Relaxed structures from a DFT study of Te on As's site at the As core of the 90° Shockley partial in GaAs (F-43m)

They can include metastable forms and reference structures, such as a clean host or a free molecule. Learned potentials proposed many of the starting structures, and made any amorphous part.

The defect in the dipole's cell (As287Ga288Te, charge -3), relaxed in r2SCAN:
576
Lattice="19.6274 -19.6999 0.0151 21.968 19.6999 -0.0305 0 0 16.0337" pbc="T T T"
As 20.44 -16.829 0.018
Ga 22.727 -16.002 0.017
As 15.697 -13.522 0.011
As 22.626 -13.546 0.012
Ga 18.011 -12.708 0.014
Ga 24.905 -12.688 0.004
As 10.986 -10.258 0.017
As 24.867 -10.252 0.004
As 17.973 -10.246 0.012
Ga 20.289 -9.434 0.01
As 20.315 -6.975 0.011
As 27.165 -7.025 0.002
Ga 29.472 -6.262 0.006
Ga 22.632 -6.155 0.008
Ga 8.596 -6.124 0.019
Ga 15.698 -6.137 0.005
As 29.51 -3.853 -0.005
As 8.503 -3.665 0.022
As 15.822 -3.681 0.002
As 22.742 -3.697 0.008
As 36.204 -3.732 0.001
Ga 3.817 -2.873 0.018
Ga 18.181 -2.864 0.011
Ga 25.067 -2.876 -0.005
As 18.523 -0.42 0.013
Ga 1.136 0.412 0.031
Ga 20.851 0.419 0.01
As 21.149 2.87 0.007
As 35.468 2.867 -0.013
As 14.362 3.007 -0.003
Ga 30.706 3.512 0.041
Ga 23.494 3.691 0.008
Ga 37.772 3.714 -0.018
Ga 16.643 3.764 0.007
As 30.637 6.036 0.012
As 16.713 6.199 0.005
As 23.595 6.151 0.004
Ga 25.936 6.95 0.011
Ga 32.955 6.946 -0.004
Ga 19.008 7.003 0
As 12.133 9.428 -0.011
As 25.957 9.418 0
As 19.023 9.45 -0.002
Ga 14.43 10.229 0.005
Ga 28.286 10.237 0.006
Ga 21.324 10.269 -0.006
As 14.398 12.661 0.023
As 21.282 12.722 -0.011
As 28.252 12.707 -0.007
Ga 16.669 13.521 -0.009
Ga 23.586 13.54 -0.012
As 23.481 15.994 -0.019
Ga 18.837 16.821 -0.022
Ga 31.756 -2.899 0.065
As 31.403 -0.511 0.111
As 3.474 -0.419 0.086
Ga 7.917 0.397 0.064
Ga 13.876 0.628 0.279
Ga 11.639 0.617 1.313
Ga 12.173 -6.054 1.946
As 12.234 -3.57 1.857
As 10.972 2.94 1.903
As 16.99 -16.813 2.019
Ga 19.288 -15.991 2.023
As 19.176 -13.536 2.018
As 26.055 -13.502 1.994
Ga 14.512 -12.706 2.02
Ga 21.477 -12.722 2.016
As 21.432 -10.269 2.014
As 14.487 -10.233 2.012
As 28.312 -10.246 1.992
Ga 30.62 -9.47 2.008
Ga 9.821 -9.404 2.027
Ga 16.814 -9.416 2.019
Ga 23.73 -9.448 2.014
As 16.842 -6.951 2.025
As 23.737 -7.005 2.015
As 30.601 -7.048 2.018
As 9.828 -6.907 2.017
Ga 26.038 -6.212 2.01
Ga 32.882 -6.212 2.036
Ga 19.176 -6.144 2.02
As 26.081 -3.774 2.016
As 5.03 -3.679 2.03
As 19.298 -3.686 2.027
Ga 28.4 -3.126 2.019
Ga 21.639 -2.856 2.019
Ga 35.065 -2.894 2.009
Ga 14.674 -2.808 1.985
Te 28.851 -0.549 2.04
As 21.963 -0.41 2.016
As 34.848 -0.442 1.969
Ga 17.485 0.416 2.037
Ga 24.334 0.414 1.994
Ga 39.306 0.431 1.98
As 31.953 2.718 2.044
As 4.248 2.87 2.007
As 17.718 2.874 2.008
As 24.657 2.86 2.003
Ga 27.058 3.612 2.015
Ga 20.026 3.702 2.011
Ga 34.239 3.664 2.006
Ga 6.5 3.757 1.966
Ga 13.215 3.83 1.973
As 27.113 6.099 2.002
As 34.166 6.139 1.995
As 13.275 6.248 2.002
As 20.133 6.159 2.003
Ga 29.472 6.891 2.021
Ga 8.711 7.025 1.95
Ga 15.577 7.006 2.008
Ga 22.448 6.981 2.005
As 15.579 9.441 2.011
As 22.478 9.442 1.999
As 29.476 9.395 2.003
Ga 17.869 10.263 2
Ga 24.796 10.261 2
As 17.826 12.708 1.994
As 24.765 12.724 1.995
Ga 20.113 13.536 1.991
Ga 27.084 13.557 2
As 20.005 15.987 1.98
Ga 22.286 16.816 1.982
As 21.991 19.274 1.988
As 32.829 -3.79 2.063
Ga 7.347 -2.796 2.068
As 15.198 -0.398 2.063
Ga 32.483 0.233 2.139
Ga 4.665 0.422 2.075
As 7.046 -0.34 2.211
As 11.75 -0.361 3.637
Ga 11.185 -2.751 3.917
Ga 9.863 3.811 3.932
As 9.854 6.241 3.946
As 20.449 -16.825 4.028
Ga 22.738 -15.996 4.029
As 15.702 -13.528 4.023
As 22.628 -13.544 4.021
Ga 18.014 -12.711 4.024
Ga 24.918 -12.715 4.013
As 10.984 -10.271 4.026
As 17.977 -10.252 4.02
As 24.873 -10.269 4.014
Ga 27.169 -9.455 4.003
Ga 13.303 -9.391 4.009
Ga 20.292 -9.437 4.02
As 20.32 -6.981 4.02
As 27.166 -7.025 4.015
As 13.318 -6.9 3.987
Ga 29.471 -6.254 4.029
Ga 22.632 -6.152 4.021
Ga 15.672 -6.108 4.026
Ga 8.672 -6.012 4.027
As 22.744 -3.7 4.023
As 36.227 -3.733 4.001
As 15.764 -3.642 4.036
As 8.699 -3.501 4.034
Ga 3.788 -2.883 4.022
Ga 25.065 -2.878 4.042
Ga 18.144 -2.848 4.025
As 3.46 -0.425 4.025
As 25.356 -0.431 4.035
As 38.248 -0.413 3.997
Ga 1.141 0.418 4.01
Ga 20.837 0.42 4.034
Ga 35.926 0.422 3.951
As 28.203 2.781 4.036
As 14.288 2.874 3.96
As 21.158 2.871 4.01
As 35.473 2.866 4.006
As 7.582 3 3.996
Ga 30.684 3.462 4.048
Ga 16.583 3.693 4.005
Ga 23.503 3.69 4.008
Ga 37.775 3.711 4
As 30.634 6.004 4.024
As 16.685 6.149 4.007
As 23.607 6.156 4.002
Ga 32.95 6.928 4.002
Ga 12.145 7.034 4.003
Ga 18.986 6.972 4.005
Ga 25.948 6.964 3.995
As 19.011 9.425 4
As 25.979 9.44 3.996
As 12.135 9.457 4.006
Ga 14.435 10.249 4.013
Ga 21.312 10.253 4.001
Ga 28.314 10.275 3.998
As 14.404 12.679 4.019
As 21.272 12.708 3.995
As 28.311 12.766 3.995
Ga 16.679 13.524 3.998
Ga 23.574 13.528 3.996
As 23.46 15.983 3.99
Ga 18.856 16.825 3.989
As 29.491 -3.848 4.053
Ga 31.732 -2.897 4.062
As 18.492 -0.404 4.083
Ga 14.046 0.4 4.051
As 31.375 -0.51 4.172
Ga 27.692 0.347 4.239
Ga 8.08 0.612 4.297
Ga 10.315 0.606 5.335
As 10.949 2.929 5.911
As 16.988 -16.821 6.039
Ga 19.287 -15.995 6.037
As 19.176 -13.537 6.031
As 26.053 -13.501 6.031
Ga 14.505 -12.714 6.022
Ga 21.48 -12.719 6.028
As 21.437 -10.263 6.025
As 28.316 -10.25 6.004
As 14.482 -10.242 6.01
Ga 30.618 -9.461 6.026
Ga 9.818 -9.406 6.026
Ga 16.81 -9.428 6.021
Ga 23.738 -9.433 6.016
As 16.841 -6.968 6.016
As 23.757 -6.985 6.024
As 30.61 -7.04 6.032
As 9.825 -6.911 6.029
Ga 19.172 -6.155 6.021
Ga 26.064 -6.173 6.019
Ga 32.896 -6.22 6.042
Ga 12.168 -6.056 6.011
As 32.848 -3.797 6.048
As 5.005 -3.71 6.016
As 19.29 -3.7 6.019
As 26.149 -3.734 6.038
As 12.22 -3.568 6.009
Ga 21.624 -2.87 6.023
Ga 28.429 -2.856 6.022
Ga 35.084 -2.903 5.998
Ga 7.307 -2.817 6.017
As 21.927 -0.422 6.029
As 34.887 -0.447 5.95
Ga 24.242 0.421 6.019
Ga 39.337 0.425 6.004
As 4.243 2.875 6.021
As 17.695 2.87 6.015
As 24.636 2.866 6.013
Ga 13.239 3.724 5.973
Ga 20.018 3.688 6.01
Ga 27.023 3.673 6.007
Ga 34.238 3.65 6.024
Ga 6.505 3.759 6.025
As 27.092 6.141 6.007
As 34.159 6.128 6.008
As 13.264 6.172 5.99
As 20.128 6.15 6.009
Ga 29.453 6.915 6
Ga 8.716 7.014 5.966
Ga 15.559 6.982 6.007
Ga 22.446 6.97 6.005
As 15.573 9.425 6.012
As 22.474 9.43 6.003
As 29.469 9.411 6.002
Ga 17.868 10.244 6.003
Ga 24.793 10.245 6
As 17.832 12.688 5.994
As 24.755 12.706 5.997
Ga 20.117 13.531 6.001
Ga 27.071 13.534 5.993
As 20.015 15.984 5.995
Ga 22.296 16.82 6.001
As 22.043 19.284 6.011
Ga 14.627 -2.78 6.063
As 28.969 -0.502 6.095
As 6.761 -0.405 6.099
Ga 32.526 0.297 6.148
Ga 4.483 0.411 6.064
Ga 17.305 0.425 6.081
As 31.929 2.743 6.098
As 14.914 -0.329 6.204
As 10.204 -0.387 7.641
Ga 10.81 -2.777 7.917
Ga 27.653 0.34 7.909
Ga 9.879 3.777 7.93
As 20.452 -16.828 8.042
Ga 22.736 -15.996 8.038
As 15.684 -13.537 8.031
As 22.634 -13.539 8.031
Ga 18.001 -12.715 8.034
Ga 24.913 -12.675 8.022
As 10.976 -10.271 8.034
As 17.966 -10.254 8.03
As 24.881 -10.235 8.021
Ga 13.305 -9.427 8.016
Ga 20.284 -9.437 8.028
Ga 27.184 -9.429 8.007
As 13.344 -6.95 7.994
As 20.309 -6.981 8.03
As 27.197 -6.99 8.019
Ga 22.625 -6.156 8.027
Ga 29.503 -6.194 8.029
Ga 8.594 -6.123 8.033
Ga 15.69 -6.143 8.023
As 29.536 -3.758 8.018
As 36.225 -3.775 7.992
As 8.502 -3.665 8.037
As 15.813 -3.686 8.019
As 22.727 -3.703 8.033
Ga 3.819 -2.877 8.039
Ga 18.169 -2.868 8.028
Ga 25.042 -2.869 8.021
As 18.505 -0.423 8.028
As 25.306 -0.424 8.027
As 38.249 -0.434 8.009
Ga 20.824 0.423 8.021
Ga 35.929 0.363 7.959
As 28.142 2.798 8.008
As 35.457 2.813 8.02
As 7.638 2.879 8.004
As 21.144 2.871 8.02
As 14.364 3.004 8.011
Ga 30.569 3.55 8.031
Ga 23.489 3.693 8.016
Ga 37.757 3.7 8.016
Ga 16.645 3.763 8.019
As 30.601 6.058 8.014
As 9.849 6.21 7.964
As 16.714 6.199 8.015
As 23.592 6.153 8.015
Ga 32.934 6.928 8.005
Ga 12.146 6.992 7.991
Ga 19.011 7 8.014
Ga 25.93 6.959 8.015
As 12.139 9.419 7.998
As 19.024 9.447 8.012
As 25.954 9.424 8.011
Ga 14.432 10.231 8.018
Ga 28.284 10.236 8.008
Ga 21.326 10.263 8.009
As 14.399 12.664 8.033
As 21.284 12.716 8.006
As 28.251 12.707 8.004
Ga 16.683 13.489 7.998
Ga 23.589 13.534 8.005
As 23.484 15.989 8.003
Ga 18.849 16.803 8.001
Ga 31.842 -3.008 8.125
As 3.487 -0.422 8.115
Ga 1.157 0.414 8.071
Ga 7.916 0.397 8.08
Ga 13.88 0.625 8.291
As 32.351 -0.623 8.504
Ga 11.64 0.615 9.326
As 34.637 -0.587 9.797
As 12.231 -3.57 9.874
As 28.671 -0.466 9.946
As 10.975 2.937 9.917
As 16.998 -16.824 10.036
Ga 19.295 -15.99 10.042
As 19.177 -13.536 10.034
As 26.055 -13.505 10.01
Ga 14.465 -12.758 10.033
Ga 21.48 -12.716 10.032
As 14.461 -10.271 10.028
As 21.44 -10.261 10.029
As 28.309 -10.256 10.006
Ga 30.619 -9.499 10.014
Ga 9.817 -9.401 10.04
Ga 16.793 -9.44 10.035
Ga 23.741 -9.43 10.028
As 30.604 -7.081 10.016
As 16.827 -6.97 10.041
As 23.761 -6.982 10.027
As 9.825 -6.905 10.032
Ga 19.161 -6.156 10.036
Ga 26.068 -6.166 10.019
Ga 12.171 -6.054 9.963
As 5.034 -3.684 10.049
As 19.277 -3.696 10.046
As 26.15 -3.717 10.017
Ga 35.092 -2.987 10
Ga 21.613 -2.862 10.035
Ga 28.463 -2.922 10.02
Ga 14.67 -2.809 10.003
As 21.888 -0.411 10.049
Ga 24.226 0.426 10.026
Ga 39.302 0.42 10.019
As 4.253 2.868 10.025
As 17.718 2.875 10.025
As 24.627 2.867 10.026
Ga 34.147 3.543 10.005
Ga 20.027 3.702 10.03
Ga 27.017 3.656 10.02
Ga 6.503 3.755 9.983
Ga 13.218 3.825 9.989
As 27.09 6.13 10.023
As 34.1 6.056 10.005
As 13.278 6.242 10.016
As 20.133 6.16 10.022
Ga 29.445 6.92 10.026
Ga 8.711 7.017 9.965
Ga 15.58 7 10.021
Ga 22.449 6.98 10.022
As 15.581 9.435 10.023
As 22.478 9.44 10.018
As 29.467 9.414 10.017
Ga 17.872 10.255 10.019
Ga 24.797 10.259 10.018
As 17.828 12.699 10.015
As 24.766 12.721 10.014
Ga 20.116 13.526 10.011
Ga 27.086 13.552 10.016
As 20.009 15.976 10.005
Ga 22.289 16.81 10.005
As 21.99 19.269 10.019
Ga 32.891 -6.291 10.085
As 32.854 -3.876 10.144
Ga 7.349 -2.797 10.086
As 15.195 -0.398 10.083
Ga 4.675 0.42 10.099
Ga 17.481 0.418 10.057
As 31.696 2.74 10.079
As 7.053 -0.341 10.23
Ga 30.967 0.352 10.247
As 11.751 -0.361 11.654
Ga 11.185 -2.75 11.934
Ga 35.715 0.39 11.913
Ga 9.865 3.805 11.948
As 20.455 -16.829 12.042
Ga 22.741 -15.998 12.045
As 15.681 -13.549 12.033
As 22.627 -13.546 12.036
Ga 17.999 -12.724 12.035
Ga 24.916 -12.72 12.028
As 10.98 -10.269 12.038
As 17.969 -10.263 12.034
As 24.867 -10.276 12.028
Ga 27.163 -9.472 12.016
Ga 13.3 -9.394 12.022
Ga 20.286 -9.443 12.032
As 20.317 -6.985 12.032
As 27.153 -7.043 12.022
As 13.315 -6.903 12.002
Ga 29.464 -6.319 12.016
Ga 22.631 -6.154 12.028
Ga 15.668 -6.111 12.043
Ga 8.673 -6.011 12.045
As 29.456 -3.913 12.006
As 22.741 -3.701 12.028
As 36.218 -3.743 12.033
Ga 3.791 -2.887 12.041
Ga 25.06 -2.874 12.018
Ga 18.137 -2.849 12.046
As 3.463 -0.429 12.045
As 25.326 -0.424 12.025
As 38.113 -0.426 11.962
Ga 1.144 0.414 12.031
Ga 27.658 0.362 11.966
As 28.156 2.805 12.043
As 35.429 2.844 11.996
As 14.288 2.875 11.979
As 21.152 2.874 12.036
As 7.583 2.997 12.013
Ga 16.585 3.692 12.023
Ga 23.496 3.7 12.034
Ga 37.756 3.688 11.994
As 16.686 6.147 12.024
As 9.854 6.234 11.961
As 23.603 6.163 12.028
Ga 32.943 6.932 12.014
Ga 12.146 7.021 12.018
Ga 18.987 6.972 12.026
Ga 25.942 6.975 12.027
As 12.135 9.441 12.018
As 19.01 9.426 12.024
As 25.976 9.447 12.022
Ga 14.441 10.214 12.037
Ga 21.313 10.251 12.022
Ga 28.312 10.277 12.022
As 21.272 12.706 12.018
As 28.312 12.767 12.016
Ga 16.678 13.51 12.022
Ga 23.576 13.525 12.016
As 23.463 15.979 12.011
Ga 18.844 16.821 12
As 15.758 -3.644 12.055
As 8.7 -3.502 12.052
Ga 31.687 -3.036 12.135
As 18.474 -0.403 12.113
Ga 14.047 0.401 12.071
Ga 20.812 0.425 12.074
Ga 30.585 3.588 12.087
As 30.602 6.081 12.055
As 14.414 12.637 12.061
Ga 8.084 0.609 12.316
As 31.207 -0.638 12.5
Ga 10.317 0.605 13.355
As 28.896 -0.632 13.805
As 10.949 2.928 13.93
As 16.978 -16.822 14.034
Ga 19.282 -16 14.041
As 19.17 -13.542 14.041
As 26.05 -13.507 14.046
Ga 14.513 -12.705 14.036
Ga 21.474 -12.725 14.041
As 21.432 -10.268 14.038
As 28.31 -10.262 14.018
As 14.486 -10.235 14.023
Ga 30.615 -9.483 14.035
Ga 9.82 -9.404 14.045
Ga 16.814 -9.425 14.036
Ga 23.732 -9.442 14.03
As 30.597 -7.066 14.037
As 16.846 -6.964 14.031
As 23.748 -6.994 14.033
As 9.826 -6.909 14.046
Ga 19.178 -6.152 14.036
Ga 26.055 -6.198 14.029
Ga 12.169 -6.055 14.027
As 26.119 -3.753 14.024
As 5.007 -3.711 14.035
As 19.298 -3.697 14.033
As 12.22 -3.567 14.027
Ga 28.432 -3.032 14.009
Ga 21.634 -2.866 14.035
Ga 35.048 -2.924 14.029
Ga 7.309 -2.818 14.035
As 34.8 -0.466 13.978
As 21.95 -0.419 14.048
Ga 24.273 0.424 14.039
Ga 39.265 0.417 13.98
As 31.94 2.792 14.047
As 4.243 2.872 14.038
As 17.694 2.871 14.038
As 24.638 2.869 14.041
Ga 13.238 3.725 13.993
Ga 20.016 3.691 14.035
Ga 27.022 3.668 14.041
Ga 34.244 3.684 14.024
Ga 6.505 3.755 14.041
As 27.096 6.138 14.036
As 13.262 6.173 14.011
As 20.127 6.152 14.031
As 34.164 6.152 14.017
Ga 8.714 7.005 13.981
Ga 15.561 6.973 14.029
Ga 22.445 6.973 14.031
As 15.576 9.412 14.039
As 22.474 9.432 14.026
As 29.468 9.421 14.034
Ga 24.793 10.246 14.026
Ga 17.865 10.25 14.027
As 17.826 12.699 14.026
As 24.756 12.707 14.019
Ga 20.112 13.538 14.018
Ga 27.073 13.533 14.014
As 20.005 15.993 14.01
Ga 22.289 16.824 14.012
As 21.996 19.284 14.003
Ga 32.884 -6.257 14.068
As 32.827 -3.836 14.11
Ga 14.627 -2.778 14.083
As 6.764 -0.406 14.117
Ga 4.486 0.409 14.079
Ga 17.3 0.427 14.11
Ga 29.451 6.931 14.059
As 14.91 -0.327 14.227
Ga 32.522 0.373 14.248
As 10.205 -0.387 15.66
Ga 10.81 -2.777 15.935
Ga 27.823 0.377 15.857
Ga 9.878 3.78 15.948
Ga 27.168 -9.455 16.023
Ga 13.316 -9.416 16.032
As 13.351 -6.942 16.009
As 25.438 -0.433 15.99
As 38.212 -0.417 16.005
Ga 35.886 0.417 15.986
As 28.238 2.812 16.015
As 7.638 2.88 16.022
As 9.847 6.213 15.983
Ga 12.143 6.999 16.012
